Relaxed structures: FrCsPtH2

The Cs and Fr atoms of FrCsPtH2 were arranged in different patterns on the sites that they share. All patterns used one cell of 10 atoms with 4 of these sites, and the atoms and the lattice relaxed.

FrCsPtH2 (P4/mmm), relaxed in HSE06 (VASP):
{"group": "P4/mmm", "cell": {"a": 4.53, "c": 13.514}, "sites": [["Cs", "2g", 0, 0, 0.3664], ["Fr", "2h", 0.5, 0.5, 0.1377], ["H", "2g", 0, 0, 0.1236], ["H", "2h", 0.5, 0.5, 0.3764], ["Pt", "1a", 0, 0, 0], ["Pt", "1d", 0.5, 0.5, 0.5]]}

FrCsPtH2 (P4/mmm), relaxed in PBEsol (VASP):
{"group": "P4/mmm", "cell": {"a": 4.386, "c": 13.213}, "sites": [["Cs", "2g", 0, 0, 0.3655], ["Fr", "2h", 0.5, 0.5, 0.139], ["H", "2g", 0, 0, 0.1261], ["H", "2h", 0.5, 0.5, 0.3739], ["Pt", "1a", 0, 0, 0], ["Pt", "1d", 0.5, 0.5, 0.5]]}

FrCsPtH2 (P4/mmm), relaxed in r2SCAN (VASP):
{"group": "P4/mmm", "cell": {"a": 4.495, "c": 13.42}, "sites": [["Cs", "2g", 0, 0, 0.3654], ["Fr", "2h", 0.5, 0.5, 0.1391], ["H", "2g", 0, 0, 0.1242], ["H", "2h", 0.5, 0.5, 0.3759], ["Pt", "1a", 0, 0, 0], ["Pt", "1d", 0.5, 0.5, 0.5]]}

FrCsPtH2 (P4/mmm), relaxed in SCAN+rVV10 (VASP):
{"group": "P4/mmm", "cell": {"a": 4.425, "c": 13.189}, "sites": [["Cs", "2g", 0, 0, 0.3641], ["Fr", "2h", 0.5, 0.5, 0.1402], ["H", "2g", 0, 0, 0.1245], ["H", "2h", 0.5, 0.5, 0.3756], ["Pt", "1a", 0, 0, 0], ["Pt", "1d", 0.5, 0.5, 0.5]]}

FrCsPtH2 (P4/nmm), relaxed in HSE06 (VASP):
{"group": "P4/nmm", "origin": 2, "cell": {"a": 4.53, "c": 13.534}, "sites": [["Cs", "2c", 0.25, 0.25, 0.8871], ["Fr", "2c", 0.25, 0.25, 0.616], ["H", "2c", 0.25, 0.25, 0.1224], ["H", "2c", 0.25, 0.25, 0.3692], ["Pt", "2c", 0.25, 0.25, 0.246]]}

FrCsPtH2 (P4/nmm), relaxed in PBEsol (VASP):
{"group": "P4/nmm", "origin": 2, "cell": {"a": 4.387, "c": 13.21}, "sites": [["Cs", "2c", 0.25, 0.25, 0.8868], ["Fr", "2c", 0.25, 0.25, 0.6133], ["H", "2c", 0.25, 0.25, 0.1211], ["H", "2c", 0.25, 0.25, 0.3734], ["Pt", "2c", 0.25, 0.25, 0.2475]]}

FrCsPtH2 (P4/nmm), relaxed in r2SCAN (VASP):
{"group": "P4/nmm", "origin": 2, "cell": {"a": 4.495, "c": 13.416}, "sites": [["Cs", "2c", 0.25, 0.25, 0.8878], ["Fr", "2c", 0.25, 0.25, 0.6141], ["H", "2c", 0.25, 0.25, 0.1219], ["H", "2c", 0.25, 0.25, 0.3703], ["Pt", "2c", 0.25, 0.25, 0.2462]]}

FrCsPtH2 (P4/nmm), relaxed in SCAN+rVV10 (VASP):
{"group": "P4/nmm", "origin": 2, "cell": {"a": 4.426, "c": 13.167}, "sites": [["Cs", "2c", 0.25, 0.25, 0.8892], ["Fr", "2c", 0.25, 0.25, 0.6128], ["H", "2c", 0.25, 0.25, 0.122], ["H", "2c", 0.25, 0.25, 0.3714], ["Pt", "2c", 0.25, 0.25, 0.2469]]}

FrCsPtH2 (I4mm), relaxed in HSE06 (VASP):
{"group": "I4mm", "cell": {"a": 4.531, "c": 13.522}, "sites": [["Cs", "2a", 0, 0, 0.3644], ["Fr", "2a", 0, 0, 0.6357], ["H", "2a", 0, 0, 0.1235], ["H", "2a", 0, 0, 0.8764], ["Pt", "2a", 0, 0, 0.9999]]}

FrCsPtH2 (I4mm), relaxed in PBEsol (VASP):
{"group": "I4mm", "cell": {"a": 4.386, "c": 13.21}, "sites": [["Cs", "2a", 0, 0, 0.3631], ["Fr", "2a", 0, 0, 0.6367], ["H", "2a", 0, 0, 0.1262], ["H", "2a", 0, 0, 0.874], ["Pt", "2a", 0, 0, 0.0001]]}

FrCsPtH2 (I4mm), relaxed in r2SCAN (VASP):
{"group": "I4mm", "cell": {"a": 4.495, "c": 13.409}, "sites": [["Cs", "2a", 0, 0, 0.3633], ["Fr", "2a", 0, 0, 0.6371], ["H", "2a", 0, 0, 0.1241], ["H", "2a", 0, 0, 0.8757], ["Pt", "2a", 0, 0, 0.9998]]}

FrCsPtH2 (I4mm), relaxed in SCAN+rVV10 (VASP):
{"group": "I4mm", "cell": {"a": 4.431, "c": 13.154}, "sites": [["Cs", "2a", 0, 0, 0.3616], ["Fr", "2a", 0, 0, 0.6385], ["H", "2a", 0, 0, 0.1248], ["H", "2a", 0, 0, 0.8752], ["Pt", "2a", 0, 0, 0]]}
